Relaxed structures from a DFT study of Ta on Mo's site beside an adatom of H in free-standing monolayer 2H-MoTe2

They can include metastable forms and reference structures, such as a clean host or a free molecule. Learned potentials proposed many of the starting structures, and made any amorphous part.

A slab (HMo35TaTe72, charge +1, net moment 1 μB), relaxed in r2SCAN+rVV10:
109
Lattice="21.2375 0 0 -10.6187 18.3922 0 0 0 20" pbc="T T F"
Te 10.619 2.043 8.148
Te 8.847 5.107 8.149
Te 12.386 5.109 8.148
Te -3.544 8.177 8.147
Te 3.538 8.174 8.149
Te 7.079 8.174 8.148
Te 10.618 8.172 8.148
Te 14.154 8.172 8.149
Te -5.31 11.234 8.147
Te -1.773 11.238 8.147
Te 1.768 11.241 8.146
Te 5.307 11.236 8.149
Te 0 14.303 8.146
Te -1.771 17.369 8.149
Te 1.765 17.37 8.15
Te 3.53 2.038 8.188
Te 7.076 2.045 8.156
Te 14.155 2.044 8.156
Te 17.7 2.04 8.187
Te -0.002 2.076 8.194
Te -1.779 5.114 8.168
Te 1.773 5.118 8.159
Te 5.309 5.105 8.156
Te 15.925 5.103 8.161
Te -0.002 8.171 8.156
Te 8.848 11.237 8.156
Te 12.382 11.24 8.16
Te -7.08 14.294 8.168
Te -3.543 14.305 8.156
Te 3.537 14.303 8.153
Te 7.077 14.298 8.173
Te 10.617 14.308 8.187
Te -8.821 17.353 8.194
Te -5.3 17.368 8.159
Te 5.302 17.372 8.173
Te 8.816 17.352 8.185
Mo 10.614 -0.001 9.945
Mo 8.852 3.063 9.946
Mo 12.384 3.068 9.948
Mo 7.079 6.135 9.946
Mo 10.615 6.129 9.945
Mo 14.153 6.131 9.948
Mo -1.775 9.196 9.946
Mo 1.77 9.202 9.945
Mo 5.307 9.193 9.945
Mo 8.849 9.19 9.947
Mo 12.386 9.192 9.947
Mo 15.924 9.194 9.945
Mo -3.542 12.257 9.946
Mo -0.003 12.26 9.943
Mo 3.536 12.258 9.946
Mo -1.765 15.324 9.946
Mo 1.765 15.325 9.946
Mo 7.086 0 9.953
Mo 14.14 0.002 9.955
Mo 17.671 0 9.99
Mo 1.784 3.111 9.984
Mo 5.312 3.067 9.962
Mo 15.916 3.062 9.965
Mo 19.445 3.095 9.987
Mo -3.549 6.148 9.954
Mo 0.001 6.133 9.959
Mo 3.543 6.137 9.952
Mo -7.069 12.245 9.954
Mo 7.072 12.245 9.955
Mo 10.61 12.253 9.965
Mo -5.307 15.326 9.959
Mo 5.293 15.317 9.961
Mo 8.835 15.303 9.989
Mo 12.403 15.293 9.987
Mo -7.033 18.382 9.984
Ta 10.606 18.384 10.034
Te 7.09 2.046 11.749
Te 10.618 2.042 11.743
Te 5.317 5.117 11.749
Te 8.849 5.109 11.741
Te 12.383 5.111 11.744
Te 15.917 5.117 11.749
Te -3.546 8.187 11.749
Te -0.001 8.187 11.744
Te 3.54 8.183 11.745
Te 7.078 8.174 11.743
Te 10.618 8.168 11.744
Te 14.155 8.172 11.743
Te -5.301 11.228 11.749
Te -1.77 11.239 11.741
Te 1.765 11.241 11.743
Te 5.298 11.228 11.746
Te 12.39 11.226 11.749
Te -3.529 14.297 11.744
Te -0.001 14.3 11.743
Te -1.762 17.366 11.745
Te 1.754 17.367 11.746
Te 14.139 2.045 11.754
Te 3.555 2.052 11.768
Te 17.675 2.057 11.777
Te 0 2.198 11.806
Te -1.79 5.151 11.765
Te 1.785 5.155 11.771
Te 8.841 11.222 11.754
Te -7.052 14.266 11.765
Te 3.522 14.295 11.75
Te 7.049 14.267 11.763
Te 10.618 14.279 11.777
Te -8.714 17.293 11.807
Te 8.702 17.286 11.823
Te -5.262 17.36 11.771
Te 5.261 17.363 11.763
H 10.576 18.365 11.854

A slab (HMo35TaTe72, charge +1, net moment 1 μB), relaxed in rev-vdW-DF2:
109
Lattice="21.2289 0 0 -10.6145 18.3848 0 0 0 20" pbc="T T F"
Te 7.078 2.046 8.139
Te 10.619 2.046 8.149
Te 1.774 5.123 8.139
Te 5.307 5.11 8.141
Te 8.844 5.108 8.144
Te -3.539 8.172 8.149
Te 0.003 8.174 8.147
Te 3.541 8.175 8.143
Te 7.077 8.174 8.141
Te 10.613 8.171 8.143
Te 14.15 8.169 8.144
Te -5.304 11.23 8.138
Te -1.767 11.235 8.141
Te 1.771 11.237 8.141
Te 12.381 11.236 8.149
Te -7.07 14.291 8.147
Te -3.535 14.298 8.143
Te 0.007 14.299 8.148
Te -8.81 17.344 8.145
Te -5.291 17.36 8.128
Te -1.767 17.365 8.143
Te 3.531 2.043 8.164
Te 14.154 2.04 8.175
Te 17.695 2.029 8.25
Te -0.003 2.086 8.165
Te -1.772 5.12 8.16
Te 12.383 5.105 8.154
Te 15.923 5.101 8.17
Te 5.309 11.236 8.157
Te 8.838 11.236 8.153
Te 3.538 14.297 8.165
Te 7.071 14.298 8.184
Te 10.608 14.305 8.178
Te 1.766 17.364 8.162
Te 5.305 17.365 8.243
Te 8.8 17.353 8.207
Ta 0.021 -0.001 10.003
Mo 7.075 0.002 9.952
Mo 10.605 0.004 9.962
Mo 14.113 0.009 10.002
Mo -1.758 3.12 10.005
Mo 1.782 3.116 9.975
Mo 5.315 3.069 9.955
Mo 8.845 3.062 9.955
Mo 12.38 3.066 9.974
Mo 15.895 3.078 10.005
Mo -3.536 6.143 9.974
Mo 0.01 6.135 9.965
Mo 3.539 6.133 9.956
Mo 7.074 6.135 9.953
Mo 10.61 6.131 9.956
Mo 14.148 6.136 9.965
Mo -1.768 9.196 9.956
Mo 1.773 9.2 9.955
Mo 5.309 9.187 9.958
Mo 8.845 9.189 9.958
Mo 12.383 9.19 9.955
Mo 15.918 9.193 9.956
Mo -7.062 12.247 9.956
Mo 3.53 12.247 9.967
Mo 7.074 12.249 9.98
Mo 10.608 12.243 9.967
Mo -3.538 12.253 9.952
Mo 0.002 12.253 9.956
Mo -8.822 15.296 9.974
Mo -5.301 15.328 9.954
Mo -1.764 15.319 9.954
Mo 1.764 15.318 9.973
Mo 5.29 15.285 10.008
Mo 8.835 15.293 10.011
Mo -7.024 18.368 9.963
Mo 7.063 18.37 10.104
Te 3.549 2.044 11.762
Te 7.078 2.044 11.767
Te 10.601 2.047 11.776
Te 0.028 2.103 11.827
Te 14.122 2.057 11.814
Te 17.696 2.185 11.822
Te 1.785 5.137 11.79
Te 5.311 5.11 11.767
Te 8.84 5.109 11.764
Te 12.373 5.118 11.775
Te 15.908 5.147 11.793
Te -1.757 5.165 11.802
Te -3.539 8.191 11.775
Te 0.006 8.185 11.768
Te 3.54 8.174 11.768
Te 7.077 8.168 11.771
Te 10.614 8.17 11.769
Te 14.148 8.181 11.772
Te -5.3 11.232 11.771
Te -1.77 11.238 11.767
Te 1.76 11.228 11.776
Te 5.3 11.219 11.778
Te 8.847 11.218 11.782
Te 12.392 11.227 11.768
Te -7.052 14.282 11.775
Te -3.534 14.296 11.763
Te -0.012 14.29 11.774
Te 3.502 14.261 11.8
Te 7.069 14.263 11.817
Te 10.645 14.267 11.79
Te -8.761 17.335 11.812
Te 5.16 17.289 11.827
Te -5.278 17.358 11.783
Te -1.779 17.362 11.767
Te 1.717 17.355 11.795
H 7.083 18.332 11.849
Te 8.952 17.272 11.872

A slab (HMo35TaTe72), relaxed in rev-vdW-DF2:
109
Lattice="21.2289 0 0 -10.6145 18.3848 0 0 0 20" pbc="T T F"
Te 7.073 2.044 8.142
Te 10.614 2.043 8.134
Te 14.155 2.044 8.142
Te 5.307 5.103 8.142
Te 8.845 5.107 8.133
Te 12.383 5.106 8.133
Te 15.921 5.103 8.142
Te -3.54 8.173 8.132
Te 0 8.17 8.139
Te 3.539 8.173 8.132
Te 7.077 8.17 8.133
Te 10.614 8.17 8.133
Te 14.151 8.17 8.133
Te -5.306 11.233 8.132
Te -1.769 11.235 8.132
Te 1.768 11.235 8.132
Te 5.305 11.233 8.132
Te 8.848 11.236 8.141
Te 12.38 11.236 8.142
Te -3.539 14.299 8.139
Te 0 14.298 8.132
Te 3.538 14.299 8.138
Te -1.767 17.363 8.132
Te 1.766 17.363 8.132
Te 3.531 2.038 8.172
Te 17.697 2.038 8.172
Te 0 2.074 8.175
Te -1.775 5.112 8.151
Te 1.774 5.112 8.151
Te -7.075 14.292 8.151
Te 7.074 14.292 8.151
Te 10.614 14.307 8.172
Te -8.818 17.347 8.174
Te 8.817 17.347 8.174
Te -5.3 17.365 8.151
Te 5.299 17.365 8.151
Mo 8.847 3.066 9.945
Mo 12.381 3.066 9.945
Mo 7.079 6.129 9.945
Mo 10.614 6.128 9.942
Mo 14.149 6.129 9.945
Mo -5.307 9.193 9.943
Mo -1.771 9.195 9.944
Mo 1.77 9.195 9.944
Mo 5.305 9.193 9.943
Mo 8.845 9.189 9.945
Mo 12.383 9.189 9.945
Mo -3.537 12.253 9.944
Mo -0.001 12.256 9.942
Mo 3.536 12.253 9.944
Mo -1.766 15.32 9.944
Mo 1.765 15.32 9.944
Mo 0 18.383 9.943
Ta -0.001 -0.002 10.035
Mo 7.093 -0.001 9.951
Mo 14.135 -0.001 9.951
Mo -1.785 3.096 9.984
Mo 1.784 3.096 9.984
Mo 5.312 3.067 9.961
Mo 15.916 3.067 9.961
Mo -3.547 6.142 9.951
Mo -0.001 6.138 9.958
Mo 3.546 6.143 9.951
Mo -7.068 12.242 9.951
Mo 7.067 12.242 9.951
Mo 10.614 12.25 9.961
Mo -8.825 15.291 9.983
Mo -5.299 15.315 9.958
Mo 5.298 15.315 9.958
Mo 8.824 15.291 9.983
Mo -7.041 18.381 9.984
Mo 7.041 18.381 9.984
Te 7.089 2.045 11.761
Te 10.614 2.042 11.753
Te 14.139 2.045 11.761
Te 3.556 2.053 11.784
Te 17.672 2.053 11.784
Te -0.001 2.208 11.825
Te 5.315 5.116 11.761
Te 8.848 5.108 11.754
Te 12.38 5.108 11.754
Te 15.913 5.116 11.761
Te -1.788 5.151 11.776
Te 1.786 5.151 11.776
Te -3.542 8.183 11.758
Te -0.001 8.186 11.759
Te 3.541 8.183 11.759
Te 7.076 8.171 11.753
Te 10.614 8.167 11.754
Te 14.152 8.17 11.753
Te -5.299 11.226 11.758
Te -1.767 11.236 11.754
Te 1.766 11.236 11.754
Te 5.298 11.226 11.758
Te 8.841 11.222 11.761
Te 12.387 11.222 11.761
Te -7.047 14.261 11.776
Te -3.525 14.291 11.759
Te -0.001 14.296 11.754
Te 3.524 14.291 11.759
Te 7.046 14.261 11.776
Te 10.614 14.278 11.783
Te -8.703 17.28 11.825
Te 8.702 17.28 11.825
Te -5.26 17.356 11.776
Te -1.757 17.359 11.759
Te 1.756 17.359 11.758
Te 5.259 17.356 11.776
H 0.001 0.001 11.868

A slab (HMo35TaTe72, charge -1, net moment 1 μB), relaxed in rev-vdW-DF2:
109
Lattice="21.2289 0 0 -10.6145 18.3848 0 0 0 20" pbc="T T F"
Te 7.074 2.042 8.143
Te 5.305 5.107 8.144
Te 8.844 5.106 8.142
Te -3.536 8.174 8.149
Te 0.003 8.178 8.143
Te 3.541 8.175 8.14
Te 7.076 8.171 8.144
Te 10.613 8.171 8.145
Te 14.155 8.172 8.145
Te -5.301 11.234 8.139
Te -1.766 11.236 8.138
Te 1.769 11.236 8.143
Te 12.386 11.236 8.146
Te -7.066 14.29 8.145
Te -3.533 14.297 8.14
Te 0.002 14.297 8.148
Te -8.814 17.342 8.147
Te -5.295 17.359 8.141
Te -1.766 17.361 8.14
Te 3.528 2.04 8.165
Te 10.617 2.042 8.157
Te 14.156 2.043 8.177
Te -0.003 2.083 8.155
Te -1.77 5.123 8.161
Te 1.771 5.117 8.153
Te 12.386 5.104 8.159
Te 15.926 5.107 8.166
Te 5.308 11.236 8.156
Te 8.843 11.239 8.159
Te 3.538 14.298 8.168
Te 7.071 14.294 8.179
Te 10.615 14.304 8.183
Te 8.803 17.349 8.236
Te 1.767 17.361 8.166
Te 17.698 2.021 8.277
Te 5.311 17.37 8.264
Mo -3.531 12.254 9.949
Mo -3.529 18.38 9.95
Ta 0.043 0.018 10.008
Mo 14.092 0.019 10.006
Mo -1.729 3.133 10.005
Mo 1.775 3.094 9.974
Mo 5.312 3.067 9.954
Mo 8.841 3.066 9.953
Mo 12.381 3.064 9.973
Mo 15.878 3.103 10.006
Mo -3.539 6.148 9.971
Mo 3.542 6.142 9.954
Mo 7.077 6.128 9.951
Mo 10.608 6.13 9.954
Mo 14.155 6.142 9.962
Mo 0.005 6.152 9.962
Mo -5.303 9.199 9.953
Mo -1.766 9.202 9.952
Mo 1.773 9.196 9.951
Mo 5.305 9.189 9.954
Mo 8.844 9.188 9.955
Mo 12.385 9.191 9.951
Mo -7.062 12.25 9.953
Mo 3.527 12.246 9.963
Mo 7.07 12.249 9.976
Mo 10.624 12.24 9.965
Mo -0.003 12.253 9.952
Mo -8.808 15.293 9.974
Mo -5.295 15.313 9.953
Mo -1.768 15.318 9.952
Mo 1.756 15.311 9.971
Mo 5.294 15.265 10.008
Mo 8.832 15.259 10.013
Mo -7.037 18.371 9.962
Mo -0.012 18.377 9.961
Mo 7.07 18.362 10.134
Te 3.547 2.041 11.76
Te 7.075 2.04 11.76
Te 10.598 2.043 11.766
Te 0.03 2.102 11.838
Te 14.123 2.062 11.813
Te 17.699 2.194 11.806
Te 1.782 5.133 11.772
Te 5.308 5.109 11.76
Te 8.841 5.107 11.762
Te 12.375 5.119 11.765
Te -1.755 5.172 11.797
Te 15.91 5.157 11.794
Te -3.535 8.195 11.768
Te 0.006 8.191 11.766
Te 3.539 8.175 11.764
Te 7.075 8.166 11.761
Te 10.615 8.171 11.76
Te 14.153 8.185 11.764
Te -5.297 11.236 11.763
Te -1.769 11.238 11.763
Te 1.758 11.227 11.766
Te 5.298 11.218 11.771
Te 8.851 11.22 11.77
Te 12.398 11.225 11.765
Te -7.046 14.279 11.774
Te -3.532 14.293 11.761
Te -0.017 14.287 11.768
Te 3.5 14.259 11.793
Te 7.068 14.255 11.821
Te 10.654 14.262 11.785
Te -8.759 17.33 11.813
Te 1.714 17.349 11.793
Te 5.154 17.282 11.822
Te -5.281 17.355 11.767
Te -1.779 17.357 11.766
H 7.101 18.334 11.846
Te 8.97 17.258 11.862

A slab (HMo35TaTe72, charge -2), relaxed in rev-vdW-DF2:
109
Lattice="21.2289 0 0 -10.6145 18.3848 0 0 0 20" pbc="T T F"
Te 8.827 11.231 7.545
Te 12.401 11.232 7.547
Te 3.524 2.037 7.589
Te 7.068 2.034 7.581
Te 10.615 2.035 7.576
Te 14.161 2.034 7.581
Te 17.705 2.037 7.589
Te 0 2.073 7.571
Te -1.767 5.116 7.58
Te 1.767 5.116 7.58
Te 5.298 5.106 7.576
Te 8.84 5.104 7.569
Te 12.389 5.104 7.569
Te 15.931 5.106 7.576
Te -3.532 8.178 7.577
Te 0 8.177 7.582
Te 3.532 8.178 7.576
Te 7.064 8.17 7.567
Te 10.615 8.175 7.562
Te 14.165 8.17 7.566
Te -5.302 11.242 7.581
Te -1.766 11.236 7.585
Te 1.765 11.236 7.585
Te 5.301 11.242 7.58
Te -7.088 14.299 7.61
Te -3.546 14.294 7.594
Te 0 14.293 7.588
Te 3.545 14.294 7.593
Te 7.089 14.299 7.61
Te 10.615 14.316 7.6
Te -8.822 17.328 7.597
Te 8.821 17.327 7.597
Te -5.303 17.352 7.581
Te -1.769 17.353 7.582
Te 1.769 17.353 7.582
Te 5.303 17.352 7.581
Mo 10.613 12.228 9.309
Ta -0.001 0.008 9.424
Mo 3.572 0 9.391
Mo 17.657 -0.001 9.391
Mo -1.771 3.095 9.396
Mo 1.772 3.095 9.396
Mo 5.302 3.067 9.386
Mo 8.845 3.063 9.38
Mo 12.385 3.062 9.38
Mo 15.927 3.067 9.386
Mo -3.535 6.141 9.387
Mo 0 6.142 9.391
Mo 3.536 6.141 9.386
Mo 7.073 6.129 9.377
Mo 10.614 6.126 9.369
Mo 14.157 6.13 9.377
Mo -5.301 9.194 9.383
Mo -1.766 9.197 9.392
Mo 1.766 9.196 9.392
Mo 5.3 9.194 9.383
Mo 8.836 9.194 9.364
Mo 12.394 9.193 9.364
Mo -3.53 12.247 9.397
Mo 3.53 12.247 9.397
Mo 7.072 12.237 9.39
Mo 14.157 12.239 9.391
Mo 0 12.252 9.398
Mo -5.301 15.322 9.406
Mo -1.767 15.314 9.396
Mo 1.767 15.314 9.395
Mo 5.3 15.322 9.405
Mo -3.531 18.373 9.39
Mo 0 18.378 9.388
Mo 3.532 18.374 9.39
Mo 8.866 15.298 9.451
Mo 12.364 15.298 9.451
Te 3.532 2.044 11.196
Te 7.074 2.043 11.188
Te 10.615 2.044 11.188
Te 14.155 2.042 11.188
Te 17.697 2.043 11.196
Te 0 2.096 11.239
Te -1.773 5.124 11.203
Te 1.773 5.124 11.202
Te 5.307 5.11 11.19
Te 8.847 5.11 11.182
Te 12.382 5.11 11.182
Te 15.922 5.11 11.19
Te -3.541 8.176 11.197
Te 0 8.176 11.203
Te 3.54 8.176 11.197
Te 7.081 8.177 11.183
Te 10.614 8.179 11.166
Te 14.148 8.177 11.184
Te -5.31 11.228 11.201
Te -1.766 11.231 11.209
Te 1.766 11.231 11.209
Te 5.31 11.228 11.2
Te 8.873 11.246 11.174
Te 12.355 11.246 11.172
Te -7.066 14.276 11.216
Te -3.535 14.292 11.206
Te 0 14.295 11.204
Te 3.535 14.292 11.206
Te 7.065 14.276 11.214
Te -5.299 17.365 11.211
Te -1.767 17.36 11.201
Te 1.767 17.36 11.2
Te 5.299 17.365 11.211
Te -8.81 17.356 11.257
Te 8.809 17.355 11.258
Te 10.614 14.376 11.354
H 10.614 15.943 12.455
